Relaxed structures: amorphous Si0.6La0.4O1.31N0.33 on 4H-SiC

The learned potential PET-MAD made the insulator by melting and quenching. DFT then relaxed each cell, the stacks only partly.

A periodic stack with two interfaces, and hydrogen caps where the channel is cut (C120H24La15N15O58Si143), relaxed in r2SCAN:
375
Lattice="9.2284 5.328 0 -9.2284 5.328 0 0 0 45.2557" pbc="T T T"
Si -1.525 2.695 0.002
Si -0.002 5.332 0.045
Si 6.142 5.34 0.039
Si -4.598 7.989 0.032
Si 1.57 2.663 0.062
Si -6.123 5.339 0.06
Si -3.06 5.335 0.053
Si 3.125 5.278 0.118
C -1.519 9.774 0.528
C -3.056 1.797 0.616
C 0.007 1.77 0.578
C -7.674 4.434 0.618
C -4.602 4.418 0.587
C 1.548 4.444 0.631
C -3.059 7.111 0.597
C 0.017 7.121 0.567
C 3.092 7.077 0.627
C -1.528 4.447 0.697
C 4.647 4.418 0.714
C -6.127 7.103 0.695
Si -3.073 1.784 2.508
Si -0.002 1.77 2.496
Si -4.612 4.431 2.507
Si -1.538 4.44 2.544
Si 1.538 4.441 2.532
Si -6.146 7.102 2.545
Si -3.071 7.109 2.499
Si 0 7.111 2.486
Si 3.078 7.099 2.519
Si -1.53 9.767 2.469
Si 1.535 9.767 2.505
Si 4.623 4.432 2.556
C -1.538 0.888 3.142
C 1.538 0.888 3.142
C -6.152 3.552 3.142
C -3.076 3.552 3.142
C 0 3.552 3.142
C 3.076 3.552 3.142
C 6.152 3.552 3.142
C -4.614 6.216 3.142
C -1.538 6.216 3.142
C 1.538 6.216 3.142
C 4.614 6.216 3.142
C 0 8.88 3.142
Si -1.538 0.888 5.036
Si 1.538 0.888 5.036
Si -6.152 3.552 5.036
Si -3.076 3.552 5.036
Si 0 3.552 5.036
Si 3.076 3.552 5.036
Si 6.152 3.552 5.036
Si -4.614 6.216 5.036
Si -1.538 6.216 5.036
Si 1.538 6.216 5.036
Si 4.614 6.216 5.036
Si 0 8.88 5.036
C -3.076 1.776 5.666
C 0 1.776 5.666
C 3.076 1.776 5.666
C -7.69 4.44 5.666
C -4.614 4.44 5.666
C -1.538 4.44 5.666
C 1.538 4.44 5.666
C 4.614 4.44 5.666
C 7.69 4.44 5.666
C -3.076 7.104 5.666
C 0 7.104 5.666
C 3.076 7.104 5.666
Si -3.076 1.776 7.554
Si 0 1.776 7.554
Si 3.076 1.776 7.554
Si -7.69 4.44 7.554
Si -4.614 4.44 7.554
Si -1.538 4.44 7.554
Si 1.538 4.44 7.554
Si 4.614 4.44 7.554
Si 7.69 4.44 7.554
Si -3.076 7.104 7.554
Si 0 7.104 7.554
Si 3.076 7.104 7.554
C 0 0 8.178
C -4.614 2.664 8.178
C -1.538 2.664 8.178
C 1.538 2.664 8.178
C 4.614 2.664 8.178
C -6.152 5.328 8.178
C -3.076 5.328 8.178
C 0 5.328 8.178
C 3.076 5.328 8.178
C 6.152 5.328 8.178
C -1.538 7.992 8.178
C 1.538 7.992 8.178
Si 0 0 10.071
Si -4.614 2.664 10.071
Si -1.538 2.664 10.071
Si 1.538 2.664 10.071
Si 4.614 2.664 10.071
Si -6.152 5.328 10.071
Si -3.076 5.328 10.071
Si 0 5.328 10.071
Si 3.076 5.328 10.071
Si 6.152 5.328 10.071
Si -1.538 7.992 10.071
Si 1.538 7.992 10.071
C -3.076 1.776 10.702
C 0 1.776 10.702
C 3.076 1.776 10.702
C -7.69 4.44 10.702
C -4.614 4.44 10.702
C -1.538 4.44 10.702
C 1.538 4.44 10.702
C 4.614 4.44 10.702
C 7.69 4.44 10.702
C -3.076 7.104 10.702
C 0 7.104 10.702
C 3.076 7.104 10.702
H -3.076 1.776 11.772
H 0 1.776 11.772
H 3.076 1.776 11.772
H -7.69 4.44 11.772
H -4.614 4.44 11.772
H -1.538 4.44 11.772
H 1.538 4.44 11.772
H 4.614 4.44 11.772
H 7.69 4.44 11.772
H -3.076 7.104 11.772
H 0 7.104 11.772
H 3.076 7.104 11.772
H -3.076 1.776 15.632
H 0 1.776 15.632
H 3.076 1.776 15.632
H -7.69 4.44 15.632
H -4.614 4.44 15.632
H -1.538 4.44 15.632
H 1.538 4.44 15.632
H 4.614 4.44 15.632
H 7.69 4.44 15.632
H -3.076 7.104 15.632
H 0 7.104 15.632
H 3.076 7.104 15.632
C -3.076 1.776 16.702
C 0 1.776 16.702
C 3.076 1.776 16.702
C -7.69 4.44 16.702
C -4.614 4.44 16.702
C -1.538 4.44 16.702
C 1.538 4.44 16.702
C 4.614 4.44 16.702
C 7.69 4.44 16.702
C -3.076 7.104 16.702
C 0 7.104 16.702
C 3.076 7.104 16.702
Si 0 0 17.333
Si -4.614 2.664 17.333
Si -1.538 2.664 17.333
Si 1.538 2.664 17.333
Si 4.614 2.664 17.333
Si -6.152 5.328 17.333
Si -3.076 5.328 17.333
Si 0 5.328 17.333
Si 3.076 5.328 17.333
Si 6.152 5.328 17.333
Si -1.538 7.992 17.333
Si 1.538 7.992 17.333
C 0 0 19.227
C -4.614 2.664 19.227
C -1.538 2.664 19.227
C 1.538 2.664 19.227
C 4.614 2.664 19.227
C -6.152 5.328 19.227
C -3.076 5.328 19.227
C 0 5.328 19.227
C 3.076 5.328 19.227
C 6.152 5.328 19.227
C -1.538 7.992 19.227
C 1.538 7.992 19.227
Si -3.076 1.776 19.85
Si 0 1.776 19.85
Si 3.076 1.776 19.85
Si -7.69 4.44 19.85
Si -4.614 4.44 19.85
Si -1.538 4.44 19.85
Si 1.538 4.44 19.85
Si 4.614 4.44 19.85
Si 7.69 4.44 19.85
Si -3.076 7.104 19.85
Si 0 7.104 19.85
Si 3.076 7.104 19.85
C -3.076 1.776 21.738
C 0 1.776 21.738
C 3.076 1.776 21.738
C -7.69 4.44 21.738
C -4.614 4.44 21.738
C -1.538 4.44 21.738
C 1.538 4.44 21.738
C 4.614 4.44 21.738
C 7.69 4.44 21.738
C -3.076 7.104 21.738
C 0 7.104 21.738
C 3.076 7.104 21.738
Si -1.538 0.888 22.369
Si 1.538 0.888 22.369
Si -6.152 3.552 22.369
Si -3.076 3.552 22.369
Si 0 3.552 22.369
Si 3.076 3.552 22.369
Si 6.152 3.552 22.369
Si -4.614 6.216 22.369
Si -1.538 6.216 22.369
Si 1.538 6.216 22.369
Si 4.614 6.216 22.369
Si 0 8.88 22.369
C -1.538 0.888 24.262
C 1.538 0.888 24.262
C -6.152 3.552 24.262
C -3.076 3.552 24.262
C 0 3.552 24.262
C 3.076 3.552 24.262
C 6.152 3.552 24.262
C -4.614 6.216 24.262
C -1.538 6.216 24.262
C 1.538 6.216 24.262
C 4.614 6.216 24.262
C 0 8.88 24.262
Si 4.612 4.444 24.849
Si -3.073 1.773 24.886
Si 0.006 1.767 24.922
Si -4.631 4.444 24.921
Si -1.542 4.439 24.866
Si 1.53 4.439 24.897
Si -6.156 7.099 24.897
Si -3.079 7.104 24.866
Si 0.005 7.108 24.884
Si 3.071 7.105 24.898
Si -1.54 9.764 24.889
Si 1.532 9.767 24.928
C -1.564 4.445 26.729
C 4.595 4.45 26.698
C -3.095 7.101 26.744
C -3.068 1.771 26.764
C 0.006 1.761 26.835
C 3.07 1.785 26.783
C 1.507 4.445 26.829
C 7.657 4.421 26.783
C -0.002 7.11 26.756
C 3.057 7.101 26.785
C 1.502 9.76 26.82
C -4.666 4.452 26.859
Si 4.61 2.683 27.331
Si -3.099 5.327 27.324
Si -0.052 5.345 27.348
Si 3.073 5.334 27.343
Si 6.124 5.323 27.333
Si -1.547 7.972 27.348
Si -1.54 2.685 27.411
Si 1.551 2.66 27.43
Si 4.609 7.958 27.402
Si -6.258 5.368 27.532
Si 1.528 7.989 27.488
Si -0.047 10.611 27.492
O -1.537 2.791 29.012
O 4.685 2.917 28.963
O 3.244 5.162 28.999
O 5.948 5.223 29.016
O -2.96 5.441 29.016
O -0.272 5.428 29.018
O -1.546 7.73 29.006
O 4.665 7.894 29.004
O 1.736 2.704 29.096
O 1.504 7.924 29.1
O -0.254 10.485 29.097
N -6.42 5.523 29.245
Si 4.615 4.423 29.6
Si -1.626 6.207 29.657
Si 2.113 1.438 30.17
La -4.741 4.19 30.393
La -1.492 1.21 30.569
La 1.444 4.64 30.946
La 0.295 8.411 31
O 0.788 1.483 31.117
O 4.435 4.43 31.159
N -1.507 6.37 31.275
O -5.943 7.163 31.288
O 5.57 6.992 31.766
O 1.551 6.606 31.898
N -3.276 4.255 32.295
O 7.996 4.843 32.39
Si -1.844 5.165 32.423
O -0.539 4.133 32.483
Si 3.267 2.38 32.858
Si -3.622 2.751 32.987
O 2.358 3.758 32.964
La 5.457 4.961 33.153
N -4.367 7.764 33.457
N 0.888 8.847 33.542
O 4.1 8.04 33.731
O 2.327 1.381 33.757
Si -0.592 9.607 33.839
N -2.003 6.041 33.932
Si -2.828 7.515 33.964
O -2.603 2.057 34.078
La 0.17 2.601 34.099
La 1.823 6.867 34.156
N -1.997 8.841 34.5
O -0.331 0.293 34.836
La -6.028 4.885 34.784
O 4.037 5.278 35.072
Si -2.249 5.143 35.371
O -3.735 4.46 35.491
O -0.956 4.165 35.581
La 5.245 7.379 36.103
O 2.845 8.443 36.347
Si -0.205 0.379 36.533
O 0.902 1.646 36.543
Si 3.953 4.471 36.502
O -2.271 6.237 36.579
O 0.752 6.91 36.598
O 2.519 3.611 36.691
O 5.122 3.429 36.832
O -5.789 6.316 36.825
N 7.542 6.258 37.136
N 0.336 9.552 37.092
Si 1.442 8.269 37.202
Si 2.321 2.062 37.253
O 3.998 5.714 37.545
La -1.963 8.579 37.493
O -2.932 3.318 37.87
La -0.303 5.143 37.853
La -3.96 5.492 38.233
Si -1.908 2.103 38.356
O 1.821 7.886 38.819
O 2.198 2.172 38.894
O -0.612 2.869 38.929
O -1.898 6.595 39.057
O -6.894 4.969 39.233
O 6.386 6.715 39.505
O 1.062 5.068 39.645
La 3.293 5.311 39.771
O 6.694 4.022 39.853
Si -6.519 6.372 40.027
Si 1.753 8.992 40.043
O -4.925 6.385 40.138
Si 6.652 5.485 40.506
N 0.273 9.009 40.859
La 0.489 3.332 40.964
La -1.714 7.405 41.219
O 2.911 8.881 41.238
N 2.938 3.539 41.289
O 7.986 5.898 41.337
N 1.552 0.899 41.352
O 5.3 5.556 41.411
O -1.474 4.767 41.502
Si 0.135 10.443 41.721
O 3.163 6.494 41.856
Si 2.989 7.956 42.558
Si 4.611 6.08 42.817
Si 3.186 3.436 42.89
Si -7.419 6.307 43.037
Si -1.588 4.529 43.063
N -8.868 5.442 43.43
N 4.453 7.719 43.471
O -1.549 7.981 43.497
N 1.791 2.616 43.59
O 4.495 2.748 43.639
O -1.542 2.967 43.605
O 1.732 8.039 43.589
O 3.326 5.013 43.689
O -0.186 5.192 43.667
O -2.906 5.263 43.669
O -6.157 5.47 43.663
O 5.873 5.458 43.705
Si -9.195 5.315 45.14
Si -1.532 7.994 45.099
Si 1.575 7.991 45.236
Si 4.623 7.958 45.197

A periodic stack with two interfaces, and hydrogen caps where the channel is cut (C120H24La15N15O58Si143), relaxed in r2SCAN:
375
Lattice="9.2284 5.328 0 -9.2284 5.328 0 0 0 45.3863" pbc="T T T"
Si 3.132 5.322 0.022
Si 6.14 5.312 0.045
Si -0.027 5.361 0.022
Si 0 0.008 0.058
Si 4.6 2.693 0.068
Si -1.542 8.008 0.063
C 3.045 1.804 0.607
C -7.663 4.445 0.593
C -1.546 4.425 0.595
C -4.615 4.469 0.564
C 1.533 4.463 0.551
C -3.087 7.112 0.645
C -0.004 7.122 0.648
C 3.069 7.108 0.592
C 6.124 7.105 0.604
C -0.033 1.785 0.664
C 4.617 4.446 0.718
C 7.68 4.441 0.653
Si -0.007 1.778 2.522
Si 3.065 1.778 2.503
Si -7.679 4.438 2.49
Si -4.614 4.447 2.491
Si -1.539 4.433 2.502
Si 1.537 4.445 2.493
Si -3.078 7.104 2.526
Si 0.003 7.109 2.519
Si 3.075 7.104 2.495
Si 6.147 7.102 2.504
Si -1.541 9.765 2.529
Si 4.615 4.443 2.554
C -1.538 0.888 3.142
C 1.538 0.888 3.142
C -6.152 3.552 3.142
C -3.076 3.552 3.142
C 0 3.552 3.142
C 3.076 3.552 3.142
C 6.152 3.552 3.142
C -4.614 6.216 3.142
C -1.538 6.216 3.142
C 1.538 6.216 3.142
C 4.614 6.216 3.142
C 0 8.88 3.142
Si -1.538 0.888 5.036
Si 1.538 0.888 5.036
Si -6.152 3.552 5.036
Si -3.076 3.552 5.036
Si 0 3.552 5.036
Si 3.076 3.552 5.036
Si 6.152 3.552 5.036
Si -4.614 6.216 5.036
Si -1.538 6.216 5.036
Si 1.538 6.216 5.036
Si 4.614 6.216 5.036
Si 0 8.88 5.036
C -3.076 1.776 5.666
C 0 1.776 5.666
C 3.076 1.776 5.666
C -7.69 4.44 5.666
C -4.614 4.44 5.666
C -1.538 4.44 5.666
C 1.538 4.44 5.666
C 4.614 4.44 5.666
C 7.69 4.44 5.666
C -3.076 7.104 5.666
C 0 7.104 5.666
C 3.076 7.104 5.666
Si -3.076 1.776 7.554
Si 0 1.776 7.554
Si 3.076 1.776 7.554
Si -7.69 4.44 7.554
Si -4.614 4.44 7.554
Si -1.538 4.44 7.554
Si 1.538 4.44 7.554
Si 4.614 4.44 7.554
Si 7.69 4.44 7.554
Si -3.076 7.104 7.554
Si 0 7.104 7.554
Si 3.076 7.104 7.554
C 0 0 8.178
C -4.614 2.664 8.178
C -1.538 2.664 8.178
C 1.538 2.664 8.178
C 4.614 2.664 8.178
C -6.152 5.328 8.178
C -3.076 5.328 8.178
C 0 5.328 8.178
C 3.076 5.328 8.178
C 6.152 5.328 8.178
C -1.538 7.992 8.178
C 1.538 7.992 8.178
Si 0 0 10.071
Si -4.614 2.664 10.071
Si -1.538 2.664 10.071
Si 1.538 2.664 10.071
Si 4.614 2.664 10.071
Si -6.152 5.328 10.071
Si -3.076 5.328 10.071
Si 0 5.328 10.071
Si 3.076 5.328 10.071
Si 6.152 5.328 10.071
Si -1.538 7.992 10.071
Si 1.538 7.992 10.071
C -3.076 1.776 10.702
C 0 1.776 10.702
C 3.076 1.776 10.702
C -7.69 4.44 10.702
C -4.614 4.44 10.702
C -1.538 4.44 10.702
C 1.538 4.44 10.702
C 4.614 4.44 10.702
C 7.69 4.44 10.702
C -3.076 7.104 10.702
C 0 7.104 10.702
C 3.076 7.104 10.702
H -3.076 1.776 11.772
H 0 1.776 11.772
H 3.076 1.776 11.772
H -7.69 4.44 11.772
H -4.614 4.44 11.772
H -1.538 4.44 11.772
H 1.538 4.44 11.772
H 4.614 4.44 11.772
H 7.69 4.44 11.772
H -3.076 7.104 11.772
H 0 7.104 11.772
H 3.076 7.104 11.772
H -3.076 1.776 15.632
H 0 1.776 15.632
H 3.076 1.776 15.632
H -7.69 4.44 15.632
H -4.614 4.44 15.632
H -1.538 4.44 15.632
H 1.538 4.44 15.632
H 4.614 4.44 15.632
H 7.69 4.44 15.632
H -3.076 7.104 15.632
H 0 7.104 15.632
H 3.076 7.104 15.632
C -3.076 1.776 16.702
C 0 1.776 16.702
C 3.076 1.776 16.702
C -7.69 4.44 16.702
C -4.614 4.44 16.702
C -1.538 4.44 16.702
C 1.538 4.44 16.702
C 4.614 4.44 16.702
C 7.69 4.44 16.702
C -3.076 7.104 16.702
C 0 7.104 16.702
C 3.076 7.104 16.702
Si 0 0 17.333
Si -4.614 2.664 17.333
Si -1.538 2.664 17.333
Si 1.538 2.664 17.333
Si 4.614 2.664 17.333
Si -6.152 5.328 17.333
Si -3.076 5.328 17.333
Si 0 5.328 17.333
Si 3.076 5.328 17.333
Si 6.152 5.328 17.333
Si -1.538 7.992 17.333
Si 1.538 7.992 17.333
C 0 0 19.227
C -4.614 2.664 19.227
C -1.538 2.664 19.227
C 1.538 2.664 19.227
C 4.614 2.664 19.227
C -6.152 5.328 19.227
C -3.076 5.328 19.227
C 0 5.328 19.227
C 3.076 5.328 19.227
C 6.152 5.328 19.227
C -1.538 7.992 19.227
C 1.538 7.992 19.227
Si -3.076 1.776 19.85
Si 0 1.776 19.85
Si 3.076 1.776 19.85
Si -7.69 4.44 19.85
Si -4.614 4.44 19.85
Si -1.538 4.44 19.85
Si 1.538 4.44 19.85
Si 4.614 4.44 19.85
Si 7.69 4.44 19.85
Si -3.076 7.104 19.85
Si 0 7.104 19.85
Si 3.076 7.104 19.85
C -3.076 1.776 21.738
C 0 1.776 21.738
C 3.076 1.776 21.738
C -7.69 4.44 21.738
C -4.614 4.44 21.738
C -1.538 4.44 21.738
C 1.538 4.44 21.738
C 4.614 4.44 21.738
C 7.69 4.44 21.738
C -3.076 7.104 21.738
C 0 7.104 21.738
C 3.076 7.104 21.738
Si -1.538 0.888 22.369
Si 1.538 0.888 22.369
Si -6.152 3.552 22.369
Si -3.076 3.552 22.369
Si 0 3.552 22.369
Si 3.076 3.552 22.369
Si 6.152 3.552 22.369
Si -4.614 6.216 22.369
Si -1.538 6.216 22.369
Si 1.538 6.216 22.369
Si 4.614 6.216 22.369
Si 0 8.88 22.369
C -1.538 0.888 24.262
C 1.538 0.888 24.262
C -6.152 3.552 24.262
C -3.076 3.552 24.262
C 0 3.552 24.262
C 3.076 3.552 24.262
C 6.152 3.552 24.262
C -4.614 6.216 24.262
C -1.538 6.216 24.262
C 1.538 6.216 24.262
C 4.614 6.216 24.262
C 0 8.88 24.262
Si 4.614 4.441 24.839
Si 1.53 9.768 24.84
Si -3.068 1.783 24.866
Si 0.01 1.78 24.91
Si 3.078 1.777 24.884
Si -4.61 4.437 24.885
Si 1.537 4.434 24.924
Si -3.068 7.084 24.916
Si -0.012 7.096 24.914
Si 3.074 7.097 24.874
Si -1.531 9.756 24.88
Si -1.541 4.448 24.959
C -3.051 1.787 26.734
C 4.633 4.447 26.686
C 1.511 9.76 26.686
C 0.042 1.772 26.827
C -4.632 4.413 26.771
C 1.558 4.419 26.836
C -6.128 7.094 26.782
C -3.07 7.054 26.841
C -0.02 7.09 26.806
C 3.07 7.086 26.778
C -1.529 9.742 26.772
C -1.543 4.447 26.912
Si -6.195 5.292 27.312
Si 6.184 5.345 27.255
Si -4.583 8.006 27.301
Si 1.512 7.988 27.286
Si 4.624 7.959 27.346
Si 3.105 5.308 27.36
Si -0.008 10.639 27.35
Si -1.509 2.645 27.455
Si 1.6 2.653 27.489
Si -3.142 5.27 27.549
Si -1.546 7.967 27.515
Si 0.047 5.342 27.61
O 4.731 2.953 28.936
O 6.105 5.299 28.907
O 1.495 8.201 28.933
N -6.432 5.182 29.016
O 3.428 5.274 29.021
O 4.664 7.877 28.984
O 0.081 10.474 29.032
O -1.498 2.529 29.064
O 1.785 2.63 29.14
O -1.651 7.996 29.146
N 0.237 5.421 29.277
N -3.541 5.092 29.357
Si 4.809 4.501 29.529
Si 1.411 9.703 29.637
Si -5.152 5.444 30.092
Si -3.828 3.39 30.163
Si 2.305 2.293 30.699
La -0.452 3.844 30.73
La 1.741 6.667 30.846
La -2.733 7.386 31.025
O -5.061 4.093 31.052
N 5.228 4.342 31.112
N -5.498 6.737 31.09
La 7.57 5.836 31.168
O 1.317 9.361 31.189
N -2.96 2.494 31.252
O 0.98 1.672 31.408
O 2.51 3.804 31.371
Si 3.871 4.498 32.113
O -0.006 6.115 32.172
O 3.38 6.003 32.297
O -1.694 9.2 32.55
N -1.978 4.517 32.622
Si -2.762 3.052 32.873
La -6.726 5.215 33.015
O -1.74 1.851 33.395
Si -0.966 5.581 33.397
O 4.255 3.662 33.456
O -1.972 6.911 33.663
N -4.116 3.241 33.941
Si -1.805 8.509 33.981
O -8.229 5.902 34.419
O -0.091 4.964 34.629
O 2.589 7.719 34.635
Si 4.168 7.402 34.835
O 4.454 5.8 34.931
Si 4.634 4.154 34.975
O -0.568 8.629 35.071
La -0.226 2.337 35.222
N 6.281 3.685 35.228
O -5.459 5.377 35.172
Si -4.301 4.283 35.375
O 3.497 3.575 35.929
La 1.806 5.819 35.937
N -4.666 2.806 36.364
N -2.955 4.648 36.354
Si -1.676 8.639 36.369
La 1.317 9.775 36.466
O -1.704 7.053 36.783
O -1.831 2.301 37.1
O 0.884 1.464 37.159
Si -3.215 3.122 37.262
O 1.307 7.587 37.426
Si -2.512 5.82 37.464
La -5.93 7.038 37.492
O -1.025 9.417 37.579
O 1.151 4.245 37.665
O 3.308 5.748 37.88
O -6.397 4.758 38.098
O -3.709 6.481 38.343
O -1.528 5.174 38.611
Si 2.382 4.706 38.711
O -3.61 3.342 38.818
La -0.221 2.715 38.917
La 3.239 7.923 38.956
La -0.233 7.254 39.085
N 3.085 3.269 39.273
O 1.58 5.655 39.793
La -3.313 5.304 40.396
O 0.945 8.189 40.647
Si 3.665 3.177 40.876
O -5.172 6.851 41.263
O 3.759 7.19 41.313
N -0.325 3.11 41.422
N 4.84 4.189 41.447
O 7.489 6.208 41.451
O -1.503 6.433 41.527
N 1.482 0.867 41.612
O -5.358 4.391 41.57
O -3.119 3.171 41.69
O 2.287 3.518 41.739
La -0.388 9.755 41.973
Si -1.681 2.342 42.095
Si 1.085 2.457 42.136
Si -6.196 5.778 42.081
La 1.769 6.154 42.076
Si -4.693 2.959 42.154
Si 4.765 4.352 43.071
Si -1.554 6.334 43.124
O -1.682 2.518 43.73
O -4.7 2.755 43.735
O -2.859 5.533 43.712
O -0.221 5.54 43.73
O -6.029 5.565 43.695
O 1.486 7.898 43.686
O 1.226 2.648 43.77
O 4.638 2.887 43.838
O 6.022 5.144 43.797
O 3.41 5.213 43.754
O -1.527 7.854 43.768
O 9.178 5.333 43.868
Si -1.562 2.626 45.346
Si -6.157 5.383 45.322
Si 1.527 7.998 45.297
Si -4.636 2.681 45.37
Si 1.469 2.658 45.361
Si -3.066 5.354 45.379
